Relaxed point defects in CaAl2O4 (P21/c)

Each is one defect in a periodic cell, named by the atoms that it adds and removes. Nearby atoms may have rearranged, and its site needn't be the most stable one. Unless it was free, the lattice is the bulk crystal's, which may come from another functional.

One O vacancy (Al32Ca16O63, charge +2), loosely relaxed in r2SCAN+rVV10:
111
Lattice="7.8878 -8.5753 -0.131 -7.8878 -8.5753 0.131 -7.1698 0 -10.0986" pbc="T T T"
O -5.152 -12.188 -9.732
O -5.538 -9.175 -9.729
O -5.032 -3.67 -9.732
O -13.7 -9.196 -9.607
O -3.406 -7.176 -9.552
O -5.973 -14.994 -9.341
O -6.155 -6.454 -9.304
Al -1.801 -7.725 -9.106
Al -4.961 -7.685 -8.962
Ca -7.19 -10.664 -8.889
Al -9.071 -4.816 -8.756
Ca -7.399 -2.045 -8.751
Al -9.068 -13.406 -8.722
Al -5.824 -13.394 -8.659
Al -5.826 -4.828 -8.695
Al -5.811 -16.504 -8.551
Ca -3.624 -10.591 -8.621
Al -8.59 -7.868 -8.606
Ca -11.457 -10.503 -8.497
O -7.455 -4.286 -8.298
O -7.451 -12.879 -8.244
O -1.657 -9.2 -8.152
O -1.271 -6.416 -8.052
O -2.144 -12.229 -8.012
O -9.443 -9.296 -8.004
O -9.221 -6.388 -7.96
O -10.068 -12.265 -7.85
O 0.849 -8.409 -7.251
O -12.396 -8.208 -7.252
O -4.594 -8.08 -7.284
O -5.582 -2.199 -7.15
O -5.06 -13.526 -7.078
O -5.649 -10.694 -7.14
O -7.328 -8.325 -7.055
O -5.104 -5.013 -7.081
Ca -3.207 -15.029 -6.582
Al -0.824 -8.985 -6.626
Al 2.337 -9.218 -6.488
Ca -3.196 -6.416 -6.536
Al -8.84 -9.122 -6.352
Al -5.745 -9.074 -6.446
Ca 0.386 -5.978 -6.354
Al -1.826 -11.85 -6.317
Ca -7.402 -5.902 -6.257
Al -1.848 -3.347 -6.287
Al -4.997 -3.52 -6.152
Al -5.02 -12.014 -6.148
O -0.632 -10.594 -5.971
O -3.419 -11.384 -5.753
O -8.579 -10.69 -5.684
O -3.427 -2.879 -5.698
O -1.287 -13.326 -5.494
O -1.518 -7.863 -5.479
O -1.351 -4.841 -5.489
O -9.643 -7.959 -5.342
O 2.423 -9.271 -4.778
O -5.574 -9.208 -4.71
O -5.833 -12.298 -4.61
O -5.831 -3.776 -4.617
O -3.724 -14.228 -4.475
O 1.481 -6.513 -4.387
O -3.727 -5.724 -4.374
O -6.463 -6.482 -4.265
Al -2.14 -13.659 -3.988
Al -2.134 -5.123 -3.944
Al -5.29 -13.8 -3.838
Ca 0.301 -11.072 -3.826
Al -5.31 -5.26 -3.792
Al -1.463 -8.055 -3.718
Al 1.665 -8.115 -3.707
Ca -7.588 -11.051 -3.611
Ca -3.964 -10.68 -3.601
Al -9.446 -8.057 -3.6
Al -6.31 -8.081 -3.588
Ca -3.955 -2.239 -3.535
O 0.081 -8.759 -3.317
O -7.884 -8.747 -3.216
O -1.599 -15.016 -3.003
O -2.116 -12.173 -3.032
O 5.246 -9.081 -2.952
O -1.551 -6.455 -2.951
O -2.067 -3.632 -3.018
O -2.602 -8.985 -2.732
O 2.896 -4.902 -2.265
O 2.008 -10.779 -2.17
O 2.378 -7.926 -2.103
O -4.993 -4.926 -2.087
O -5.777 -10.73 -1.968
O -5.625 -7.851 -1.972
O 0.246 -12.891 -1.805
O 0.301 -4.339 -1.784
Ca 4.339 -6.551 -1.611
Ca -3.51 -6.627 -1.487
Al -1.396 -12.369 -1.429
Al 1.866 -12.358 -1.379
Ca 0.227 -6.689 -1.41
Al -1.341 -3.817 -1.418
Al 1.916 -3.764 -1.365
Ca 0.07 -15.24 -1.342
Al 5.652 -9.482 -1.277
Al 2.479 -9.417 -1.161
Al -2.26 -9.365 -1.015
Al -5.532 -9.294 -0.966
O -1.369 -10.809 -0.655
O -1.176 -2.224 -0.734
O 4.079 -9.891 -0.639
O 6.22 -7.976 -0.526
O -2.07 -13.585 -0.359
O -3.888 -9.354 -0.358
O -2.145 -4.984 -0.378
O -1.397 -7.997 -0.251

One Ca vacancy (Al32Ca15O64, charge -2), relaxed in r2SCAN+rVV10:
111
Lattice="7.8878 -8.5753 -0.131 -7.8878 -8.5753 0.131 -7.1698 0 -10.0986" pbc="T T T"
O -5.122 -12.219 -9.794
O -5.509 -9.125 -9.739
O -5.019 -3.667 -9.746
O -13.349 -9.192 -9.572
O -3.382 -7.175 -9.47
O -11.282 -7.216 -9.418
O -6.091 -6.383 -9.342
O -6.138 -14.991 -9.045
Al -1.765 -7.743 -9.049
Al -9.672 -7.737 -8.943
Al -4.962 -7.643 -8.926
Ca -7.295 -10.391 -8.778
Al -12.871 -7.665 -8.808
Ca -7.281 -1.773 -8.795
Al -9.049 -13.369 -8.731
Al -5.888 -13.338 -8.687
Al -9.06 -4.783 -8.73
Al -5.878 -4.769 -8.702
Ca -3.643 -10.641 -8.643
Ca -11.51 -10.634 -8.531
O -7.475 -4.123 -8.373
O -7.484 -12.691 -8.301
O -1.692 -9.225 -8.079
O -1.249 -6.379 -8.06
O -2.22 -12.295 -7.952
O -9.574 -9.218 -7.989
O -9.147 -6.376 -7.956
O -2.242 -3.755 -7.951
O -4.62 -8.014 -7.242
O -5.112 -13.436 -7.089
O -5.595 -10.654 -7.149
O -12.439 -8.084 -7.13
O -5.166 -4.957 -7.09
O -5.572 -2.128 -7.14
O 0.674 -8.472 -6.864
O -7.258 -8.429 -6.761
Ca -3.215 -14.918 -6.592
Ca -3.19 -6.348 -6.575
Ca 0.549 -6.132 -6.564
Al -0.938 -9.055 -6.49
Al 2.265 -9.115 -6.486
Al -8.857 -9.042 -6.368
Al -1.878 -11.906 -6.263
Al -5.679 -9.073 -6.349
Ca -7.457 -6.123 -6.273
Al -1.856 -3.382 -6.28
Al -5.053 -11.982 -6.121
Al -5.049 -3.475 -6.143
O -0.747 -10.656 -5.831
O -3.451 -11.397 -5.702
O -8.657 -10.663 -5.748
O -3.439 -2.952 -5.677
O -1.309 -13.394 -5.496
O -1.75 -7.911 -5.451
O -1.264 -4.865 -5.505
O -9.656 -7.895 -5.324
O 2.527 -9.237 -4.764
O -3.776 -14.089 -4.568
O -5.897 -12.265 -4.598
O -5.422 -9.239 -4.641
O -5.866 -3.733 -4.612
O 1.499 -6.504 -4.419
O -3.701 -5.626 -4.431
O -6.353 -6.513 -4.311
Al -2.179 -13.67 -3.977
Al -2.082 -5.14 -3.969
Al -5.321 -13.772 -3.852
Al -5.302 -5.221 -3.828
Ca 0.256 -11.07 -3.744
Ca -7.657 -11.012 -3.668
Al -1.484 -8.074 -3.733
Al 1.713 -8.095 -3.72
Al -6.229 -8.086 -3.56
Al -9.383 -8.036 -3.566
Ca -3.996 -10.753 -3.525
Ca -3.945 -2.256 -3.533
O -7.814 -8.77 -3.365
O 0.108 -8.695 -3.346
O -1.76 -15.036 -3.011
O -2.141 -12.195 -3.01
O -1.586 -6.487 -2.952
O -1.969 -3.656 -3.02
O -2.506 -9.164 -2.844
O -2.524 -0.616 -2.847
O -4.96 -13.463 -2.16
O 2.037 -10.733 -2.184
O -4.917 -4.817 -2.159
O -5.308 -8.026 -2.071
O 2.427 -7.908 -2.105
O 0.285 -12.766 -2.031
O -5.954 -10.8 -2.003
O 0.303 -4.489 -1.697
Ca -3.583 -6.535 -1.465
Ca 4.454 -6.505 -1.518
Al -1.307 -12.404 -1.447
Al 1.856 -12.348 -1.436
Al -1.295 -3.838 -1.389
Al 1.895 -3.82 -1.371
Al 5.679 -9.507 -1.273
Ca 0.131 -6.802 -1.322
Al 2.519 -9.399 -1.164
Al -2.221 -9.53 -1.15
Al -5.411 -9.425 -1.039
O -1.117 -10.796 -0.721
O 4.097 -9.969 -0.664
O -1.115 -2.234 -0.729
O -3.802 -9.978 -0.573
O 6.136 -8.043 -0.477
O -1.665 -8.03 -0.368
O -2.151 -4.953 -0.35
O -2.172 -13.43 -0.337

One Ca vacancy (Al32Ca15O64, charge -1, atomic moments summing to 0.9 μB), relaxed in r2SCAN+rVV10:
111
Lattice="7.8878 -8.5753 -0.131 -7.8878 -8.5753 0.131 -7.1698 0 -10.0986" pbc="T T T"
O -5.09 -12.241 -9.772
O -5.513 -9.131 -9.727
O -5.025 -3.665 -9.743
O -13.349 -9.192 -9.572
O -3.393 -7.186 -9.473
O -11.284 -7.211 -9.412
O -6.097 -6.385 -9.334
Al -1.773 -7.739 -9.052
O -6.133 -14.995 -9.03
Al -9.673 -7.734 -8.948
Al -4.971 -7.644 -8.914
Al -12.866 -7.675 -8.802
Ca -7.275 -1.786 -8.797
Al -9.047 -13.367 -8.728
Al -5.88 -13.341 -8.666
Ca -7.306 -10.382 -8.749
Al -9.065 -4.782 -8.736
Al -5.882 -4.768 -8.7
Ca -3.64 -10.634 -8.643
Ca -11.506 -10.64 -8.534
O -7.481 -4.125 -8.372
O -7.478 -12.69 -8.312
O -1.69 -9.226 -8.096
O -1.251 -6.379 -8.066
O -2.229 -12.296 -7.958
O -9.573 -9.217 -7.996
O -9.15 -6.374 -7.958
O -2.231 -3.747 -7.951
O -4.613 -8.021 -7.235
O -5.115 -13.458 -7.064
O -5.577 -10.663 -7.143
O -12.438 -8.083 -7.121
O -5.171 -4.962 -7.086
O -5.571 -2.13 -7.143
O 0.674 -8.471 -6.874
O -7.254 -8.441 -6.78
Ca -3.209 -14.922 -6.611
Ca -3.189 -6.345 -6.572
Ca 0.536 -6.14 -6.55
Al 2.259 -9.119 -6.487
Al -0.939 -9.049 -6.506
Al -8.856 -9.04 -6.378
Al -1.867 -11.907 -6.278
Al -5.677 -9.078 -6.348
Ca -7.435 -6.123 -6.309
Al -1.852 -3.377 -6.279
Al -5.051 -11.99 -6.114
Al -5.049 -3.476 -6.146
O -0.75 -10.65 -5.844
O -3.441 -11.453 -5.666
O -8.655 -10.655 -5.746
O -3.439 -2.952 -5.682
O -1.288 -13.389 -5.5
O -1.741 -7.905 -5.46
O -1.258 -4.858 -5.504
O -9.649 -7.884 -5.335
O 2.504 -9.257 -4.761
O -5.883 -12.279 -4.59
O -5.442 -9.253 -4.638
O -5.858 -3.733 -4.606
O -3.75 -14.125 -4.523
O 1.509 -6.511 -4.423
O -3.695 -5.631 -4.429
O -6.364 -6.515 -4.318
Al -2.153 -13.627 -3.99
Al -2.077 -5.136 -3.968
Al -5.327 -13.78 -3.834
Ca 0.272 -11.05 -3.79
Al -5.297 -5.234 -3.843
Ca -7.645 -11.018 -3.67
Al -1.482 -8.07 -3.74
Al 1.705 -8.1 -3.723
Al -6.227 -8.083 -3.558
Al -9.383 -8.05 -3.592
Ca -3.944 -2.257 -3.553
Ca -4.004 -10.739 -3.514
O -7.817 -8.757 -3.342
O 0.105 -8.708 -3.346
O -1.76 -15.024 -3.025
O -2.123 -12.18 -3.005
O -1.576 -6.484 -2.958
O -1.981 -3.647 -3.023
O -2.544 -0.592 -2.864
O -2.508 -9.155 -2.848
O -4.959 -13.46 -2.151
O 2.039 -10.757 -2.153
O -4.948 -4.853 -2.159
O -5.307 -8.027 -2.071
O 2.415 -7.909 -2.107
O 0.281 -12.744 -1.988
O -5.953 -10.797 -2.005
O 0.302 -4.48 -1.708
Ca -3.572 -6.545 -1.468
Ca 4.411 -6.503 -1.499
Al -1.342 -12.382 -1.425
Al 1.889 -12.366 -1.404
Al -1.296 -3.832 -1.397
Al 1.89 -3.813 -1.368
Al 5.683 -9.499 -1.299
Ca 0.119 -6.786 -1.316
Al -2.22 -9.516 -1.156
Al 2.499 -9.386 -1.156
Al -5.409 -9.425 -1.037
O -1.111 -10.786 -0.717
O 4.092 -9.952 -0.684
O -1.118 -2.221 -0.744
O -3.795 -9.983 -0.58
O 6.112 -8.024 -0.5
O -1.67 -8.02 -0.375
O -2.153 -4.946 -0.358
O -2.183 -13.434 -0.336

One Al vacancy (Al31Ca16O64, charge -3), loosely relaxed in r2SCAN+rVV10:
111
Lattice="7.8878 -8.5753 -0.131 -7.8878 -8.5753 0.131 -7.1698 0 -10.0986" pbc="T T T"
O -5.022 -12.156 -9.739
O -5.481 -9.123 -9.685
O -5.131 -3.641 -9.745
O -11.268 -7.378 -9.54
O -3.353 -7.18 -9.5
O -5.984 -14.914 -9.354
O -13.488 -9.184 -9.395
O -6.074 -6.412 -9.295
Al -1.733 -7.713 -9.052
Ca -11.584 -10.565 -8.959
Al -9.673 -7.764 -8.977
Al -4.924 -7.644 -8.896
Ca -7.273 -10.351 -8.765
Al -12.842 -7.713 -8.835
Ca -7.191 -1.872 -8.822
Al -9.046 -13.329 -8.717
Al -5.834 -13.311 -8.703
Al -9.141 -4.772 -8.715
Al -5.892 -4.779 -8.699
Ca -3.625 -10.578 -8.63
O -7.447 -12.69 -8.35
O -7.52 -4.237 -8.301
O -1.656 -9.19 -8.097
O -1.209 -6.353 -8.075
O -9.598 -9.238 -8.026
O -9.268 -6.38 -7.971
O -2.249 -3.692 -7.994
O -2.257 -12.259 -7.908
O -4.585 -16.528 -7.222
O -4.574 -8.045 -7.224
O -5.096 -13.469 -7.102
O -5.549 -10.665 -7.113
O -5.15 -4.958 -7.104
O -5.608 -2.143 -7.047
O -7.263 -8.484 -6.844
O 0.683 -8.402 -6.771
Ca -3.221 -14.9 -6.51
Al 2.282 -9.094 -6.49
Al -0.918 -9.035 -6.49
Ca -3.219 -6.329 -6.502
Ca -7.458 -6.06 -6.472
Al -8.881 -9.048 -6.425
Ca 0.507 -6.062 -6.406
Al -5.68 -9.072 -6.333
Al -1.927 -3.353 -6.302
Al -1.924 -11.908 -6.206
Al -5.06 -12.013 -6.087
Al -5.086 -3.511 -6.081
O -8.707 -10.648 -5.766
O -0.791 -10.646 -5.827
O -3.471 -3.061 -5.568
O -1.345 -13.432 -5.505
O -3.48 -11.515 -5.53
O -1.753 -7.889 -5.466
O -1.337 -4.862 -5.545
O -9.658 -7.921 -5.335
O -6.036 -12.432 -4.698
O 2.539 -9.272 -4.749
O -6.373 -6.539 -4.679
O -5.507 -9.266 -4.607
O -5.898 -3.859 -4.546
O -3.742 -14.198 -4.371
O 1.499 -6.545 -4.369
O -3.69 -5.745 -4.328
Al -2.092 -5.114 -3.966
Al -2.12 -13.673 -3.938
Al -5.347 -13.792 -3.803
Ca 0.275 -11.09 -3.792
Ca -7.618 -10.939 -3.693
Al 1.692 -8.15 -3.721
Al -6.266 -7.981 -3.68
Al -1.484 -8.025 -3.745
Al -5.336 -5.435 -3.69
Al -9.436 -8.055 -3.599
O 0.076 -8.751 -3.397
Ca -4.004 -2.416 -3.438
O -7.828 -8.599 -3.186
Ca -4.066 -10.707 -3.144
O -1.898 -12.199 -3.015
O -1.474 -6.432 -2.974
O -1.927 -3.636 -3.025
O -1.635 -15.043 -2.946
O -2.575 -8.97 -2.787
O -2.567 -0.6 -2.848
O -5.6 -7.019 -2.377
O -6.068 -10.885 -2.19
O 2.865 -4.891 -2.238
O -4.74 -4.552 -2.192
O 1.929 -10.715 -2.143
O 2.365 -7.911 -2.085
O 0.391 -13.081 -1.747
Ca 4.348 -6.461 -1.551
Ca -3.549 -6.559 -1.529
O 0.256 -4.554 -1.55
Al -1.207 -12.361 -1.389
Al 1.935 -12.32 -1.375
Al -1.324 -3.853 -1.374
Al 1.815 -3.735 -1.388
Ca 0.208 -15.435 -1.31
Al 5.655 -9.509 -1.281
Ca 0.17 -6.806 -1.311
Al -2.088 -9.589 -1.191
Al 2.462 -9.393 -1.144
O -0.775 -10.736 -0.859
O -3.453 -10.556 -0.819
O 4.066 -9.908 -0.675
O -1.197 -2.249 -0.696
O 6.201 -8.009 -0.511
O -2.059 -13.491 -0.35
O -1.583 -8.091 -0.34
O -2.238 -4.927 -0.33

One Al vacancy (Al31Ca16O64, charge -2, atomic moments summing to 0.9 μB), loosely relaxed in r2SCAN+rVV10:
111
Lattice="7.8878 -8.5753 -0.131 -7.8878 -8.5753 0.131 -7.1698 0 -10.0986" pbc="T T T"
O -5.038 -12.169 -9.723
O -5.521 -9.129 -9.686
O -5.043 -3.679 -9.728
O -11.279 -7.389 -9.54
O -3.385 -7.213 -9.524
O -13.494 -9.207 -9.378
O -5.997 -14.932 -9.345
O -6.093 -6.398 -9.288
Al -1.766 -7.713 -9.052
Al -9.682 -7.769 -8.973
Al -4.954 -7.649 -8.9
Ca -11.649 -10.56 -8.781
Al -12.853 -7.725 -8.829
Ca -7.25 -1.829 -8.769
Al -9.079 -13.33 -8.713
Al -5.855 -13.327 -8.695
Ca -7.299 -10.375 -8.743
Al -9.092 -4.778 -8.74
Al -5.863 -4.772 -8.68
Ca -3.639 -10.584 -8.634
O -7.47 -12.716 -8.347
O -7.488 -4.211 -8.301
O -1.665 -9.196 -8.105
O -1.263 -6.352 -8.066
O -2.235 -12.268 -7.964
O -9.607 -9.244 -8.017
O -9.251 -6.381 -7.992
O -10.126 -12.232 -7.843
O -4.585 -8.055 -7.23
O -5.138 -13.494 -7.079
O -5.574 -10.677 -7.116
O -12.463 -7.982 -7.09
O -5.129 -4.961 -7.087
O -5.568 -2.151 -7.051
O -7.268 -8.494 -6.861
O 0.675 -8.428 -6.799
Ca -3.217 -14.912 -6.528
Al 2.277 -9.103 -6.48
Al -0.934 -9.04 -6.497
Ca -3.24 -6.344 -6.477
Ca -7.45 -6.077 -6.481
Al -8.876 -9.057 -6.413
Ca 0.479 -6.099 -6.433
Al -1.894 -11.925 -6.265
Al -5.691 -9.081 -6.343
Al -1.905 -3.35 -6.272
Al -5.059 -12.022 -6.107
Al -5.064 -3.519 -6.062
O -0.776 -10.658 -5.861
O -8.68 -10.645 -5.713
O -3.457 -11.505 -5.621
O -1.33 -13.435 -5.53
O -1.762 -7.9 -5.462
O -1.322 -4.867 -5.534
O -3.455 -3.05 -5.545
O -9.635 -7.912 -5.331
O 2.494 -9.283 -4.735
O -6.353 -6.547 -4.697
O -5.926 -12.352 -4.616
O -5.512 -9.275 -4.61
O -5.891 -3.861 -4.537
O -3.721 -14.206 -4.398
O 1.496 -6.526 -4.378
O -3.684 -5.732 -4.303
Al -2.1 -13.688 -3.963
Al -2.084 -5.1 -3.957
Al -5.316 -13.802 -3.802
Ca 0.295 -11.087 -3.838
Al 1.66 -8.137 -3.717
Al -6.244 -7.969 -3.677
Al -1.506 -8.022 -3.739
Al -5.337 -5.436 -3.683
Ca -7.54 -10.925 -3.637
Al -9.411 -8.058 -3.597
Ca -3.996 -10.761 -3.399
O 0.047 -8.752 -3.388
Ca -4.009 -2.406 -3.41
O -7.801 -8.614 -3.171
O -1.601 -15.039 -2.953
O -1.916 -12.204 -3.031
O 5.321 -9.152 -2.975
O -1.486 -6.433 -2.964
O -1.912 -3.615 -3.028
O -2.625 -9 -2.823
O -5.594 -6.995 -2.372
O 2.932 -4.89 -2.246
O -4.75 -4.532 -2.18
O -5.837 -10.793 -2.098
O 1.859 -10.706 -2.117
O 2.337 -7.9 -2.084
O 0.373 -13.074 -1.725
O 0.346 -4.423 -1.663
Ca 4.357 -6.516 -1.567
Ca -3.557 -6.49 -1.504
Al -1.239 -12.42 -1.402
Al 1.918 -12.312 -1.36
Al -1.266 -3.811 -1.396
Al 1.946 -3.724 -1.363
Ca 0.21 -15.45 -1.302
Al 5.641 -9.504 -1.277
Ca 0.141 -6.729 -1.302
Al -2.174 -9.549 -1.219
Al 2.434 -9.382 -1.141
O -1.016 -10.791 -0.769
O -3.592 -10.565 -0.845
O 4.043 -9.924 -0.703
O -1.179 -2.22 -0.693
O 6.184 -8.004 -0.505
O -1.635 -8.088 -0.368
O -2.11 -4.954 -0.365
O -2.115 -13.505 -0.347

One interstitial O atom (Al32Ca16O65, charge -2), loosely relaxed in r2SCAN+rVV10:
113
Lattice="7.8878 -8.5753 -0.131 -7.8878 -8.5753 0.131 -7.1698 0 -10.0986" pbc="T T T"
O -5.567 -8.989 -9.762
O -4.956 -3.609 -9.772
O -5.277 -11.76 -9.682
O -13.431 -9.126 -9.541
O -3.36 -7.14 -9.542
O -6.06 -6.298 -9.391
Al -1.765 -7.705 -9.058
O -11.3 -7.215 -9.144
Al -4.951 -7.562 -8.956
Al -5.759 -13.404 -8.901
Ca -7.116 -10.511 -8.888
Al -9.633 -7.703 -8.882
O -6.362 -15.16 -8.709
Al -8.991 -13.345 -8.734
Al -9.017 -4.73 -8.708
Al -5.834 -4.703 -8.737
Ca -7.341 -1.741 -8.719
Ca -3.642 -10.563 -8.592
Al -12.917 -7.688 -8.623
Ca -11.473 -10.555 -8.468
O -7.389 -12.766 -8.371
O -7.428 -4.073 -8.378
O -1.683 -9.173 -8.082
O -1.279 -6.345 -8.066
O -2.153 -12.211 -7.951
O -10.041 -12.25 -7.857
O -9.511 -9.181 -7.947
O -9.069 -6.323 -7.935
O -4.595 -7.975 -7.278
O -4.965 -13.41 -7.247
O -5.582 -2.124 -7.161
O -5.594 -10.586 -7.088
O -5.091 -4.937 -7.15
O -12.456 -8.131 -6.968
O 0.634 -8.505 -6.812
Ca 0.635 -6.132 -6.682
Ca -3.183 -14.945 -6.597
O -7.216 -8.3 -6.598
Ca -3.146 -6.326 -6.587
Al -0.985 -9.039 -6.453
Al 2.201 -9.167 -6.407
Al -8.794 -9.013 -6.345
Al -5.641 -9.004 -6.323
Ca -7.376 -6.007 -6.253
Al -1.828 -3.343 -6.283
Al -5.045 -12 -6.209
Al -1.873 -11.908 -6.24
Al -5.017 -3.464 -6.19
O -0.78 -10.64 -5.792
O -3.457 -11.448 -5.693
O -8.622 -10.634 -5.716
O -3.429 -2.901 -5.705
O -1.306 -13.405 -5.481
O -1.264 -4.831 -5.509
O -1.835 -7.93 -5.419
O -9.672 -7.907 -5.305
O -5.864 -12.326 -4.674
O 2.364 -9.363 -4.682
O -5.951 -3.76 -4.748
O -5.358 -9.17 -4.605
O -3.711 -14.257 -4.455
O 1.526 -6.535 -4.473
O -3.709 -5.57 -4.535
O -6.375 -6.455 -4.179
Al -2.123 -13.715 -3.952
Al -2.105 -5.109 -3.973
Al -5.297 -13.813 -3.888
Al -5.27 -5.143 -3.885
Ca 0.35 -11.005 -3.754
Ca -7.64 -11.071 -3.688
Al 1.647 -8.097 -3.699
Al -1.576 -8.036 -3.691
Ca -3.996 -10.786 -3.555
Al -9.404 -8.074 -3.585
Al -6.232 -8.077 -3.552
Ca -3.994 -2.318 -3.459
O -7.823 -8.765 -3.296
O 0.03 -8.629 -3.273
O -2.187 -12.24 -2.996
O -1.931 -3.605 -3.042
O -1.583 -15.054 -2.943
O 5.304 -9.133 -2.946
O -1.649 -6.441 -2.939
O -2.591 -9.159 -2.829
O -4.762 -4.462 -2.361
O -4.98 -13.429 -2.194
O 1.978 -10.717 -2.126
O 2.418 -7.889 -2.119
O 0.274 -12.797 -2.012
O -5.943 -10.764 -2.016
O -5.548 -7.922 -1.932
O 0.298 -4.447 -1.677
Ca 4.344 -6.505 -1.597
Al -1.32 -12.331 -1.466
Al -1.305 -3.799 -1.392
Al 1.894 -3.789 -1.382
Al 1.895 -12.396 -1.306
Al 5.662 -9.477 -1.259
Ca 0.05 -6.786 -1.306
Ca -3.915 -6.267 -1.157
Ca 0.119 -15.151 -1.137
Al -2.287 -9.449 -1.127
Al 2.473 -9.378 -1.141
Al -5.466 -9.404 -0.991
O -1.209 -10.757 -0.73
O -1.132 -2.193 -0.716
O 4.086 -9.849 -0.617
O -3.855 -9.877 -0.506
O 6.244 -8 -0.477
O 1.992 -14.027 -0.427
O -1.974 -13.556 -0.378
O -1.727 -7.962 -0.352
O -2.177 -4.874 -0.32

One interstitial O atom (Al32Ca16O65, charge -1, atomic moments summing to 0.9 μB), loosely relaxed in r2SCAN+rVV10:
113
Lattice="7.8878 -8.5753 -0.131 -7.8878 -8.5753 0.131 -7.1698 0 -10.0986" pbc="T T T"
O -5.556 -9.002 -9.757
O -4.974 -3.614 -9.763
O -5.257 -11.798 -9.702
O -13.404 -9.148 -9.543
O -3.355 -7.136 -9.534
O -6.062 -6.306 -9.372
O -11.257 -7.244 -9.188
Al -1.757 -7.702 -9.067
O -6.32 -15.138 -8.912
Ca -7.146 -10.469 -8.862
Al -9.6 -7.723 -8.88
Al -4.946 -7.567 -8.95
Al -5.768 -13.329 -8.848
Al -8.999 -13.352 -8.733
Al -12.863 -7.704 -8.676
Al -9.025 -4.739 -8.706
Al -5.845 -4.708 -8.719
Ca -7.33 -1.76 -8.735
Ca -3.624 -10.537 -8.595
Ca -11.474 -10.592 -8.485
O -7.4 -12.759 -8.358
O -7.44 -4.076 -8.37
O -1.674 -9.175 -8.099
O -1.246 -6.356 -8.065
O -2.177 -12.228 -7.952
O -9.483 -9.213 -7.962
O -9.07 -6.334 -7.932
O -10.05 -12.277 -7.838
O -4.577 -7.991 -7.276
O -5.011 -13.436 -7.217
O -5.581 -10.604 -7.102
O -5.122 -4.925 -7.116
O -5.589 -2.103 -7.144
O -12.481 -8.073 -6.997
O 0.64 -8.436 -6.848
Ca -3.175 -14.933 -6.595
O -7.206 -8.33 -6.624
Ca -3.162 -6.312 -6.575
Ca 0.578 -6.074 -6.582
Al -0.971 -9.011 -6.475
Al 2.196 -9.127 -6.425
Al -1.86 -11.896 -6.251
Al -8.788 -9.028 -6.348
Al -5.629 -9.021 -6.327
Ca -7.387 -6.037 -6.259
Al -1.838 -3.343 -6.27
Al -5.038 -12.002 -6.193
Al -5.035 -3.445 -6.163
O -0.763 -10.618 -5.821
O -3.448 -11.452 -5.691
O -8.621 -10.643 -5.707
O -3.434 -2.895 -5.698
O -1.292 -13.389 -5.483
O -1.269 -4.833 -5.49
O -1.808 -7.901 -5.427
O -9.665 -7.906 -5.324
O -5.873 -12.325 -4.671
O 2.368 -9.326 -4.701
O -5.916 -3.725 -4.675
O -5.362 -9.179 -4.607
O -3.715 -14.238 -4.462
O 1.507 -6.511 -4.453
O -3.728 -5.563 -4.493
O -6.398 -6.455 -4.17
Al -2.124 -13.698 -3.962
Al -2.12 -5.105 -3.955
Al -5.296 -13.801 -3.874
Ca 0.319 -10.986 -3.768
Al -5.293 -5.154 -3.843
Ca -7.645 -11.065 -3.669
Al 1.644 -8.082 -3.701
Al -1.573 -8.03 -3.696
Ca -3.993 -10.786 -3.551
Al -9.411 -8.068 -3.602
Al -6.232 -8.083 -3.556
Ca -3.993 -2.285 -3.485
O -7.83 -8.749 -3.28
O 0.031 -8.625 -3.278
O -1.59 -15.045 -2.961
O -2.156 -12.223 -3.003
O 5.296 -9.12 -2.958
O -1.972 -3.605 -3.024
O -1.671 -6.444 -2.92
O -2.587 -9.154 -2.833
O -4.974 -13.424 -2.182
O -4.84 -4.58 -2.242
O 1.971 -10.708 -2.141
O 2.412 -7.882 -2.119
O 0.271 -12.835 -1.96
O -5.943 -10.77 -2.02
O -5.54 -7.928 -1.935
O 0.289 -4.44 -1.697
Ca 4.338 -6.508 -1.596
Al -1.33 -12.335 -1.453
Al -1.313 -3.796 -1.386
Al 1.887 -3.791 -1.376
Al 1.855 -12.333 -1.32
Al 5.662 -9.474 -1.271
Ca 0.066 -6.777 -1.307
Ca 0.084 -15.184 -1.242
Ca -3.791 -6.365 -1.215
Al -2.27 -9.461 -1.135
Al 2.475 -9.367 -1.147
Al -5.452 -9.417 -1.002
O -1.183 -10.76 -0.728
O -1.13 -2.186 -0.724
O 4.084 -9.85 -0.631
O -3.839 -9.901 -0.525
O 6.241 -7.99 -0.496
O -1.995 -13.555 -0.374
O -1.711 -7.97 -0.361
O 1.992 -14.143 -0.317
O -2.173 -4.887 -0.32
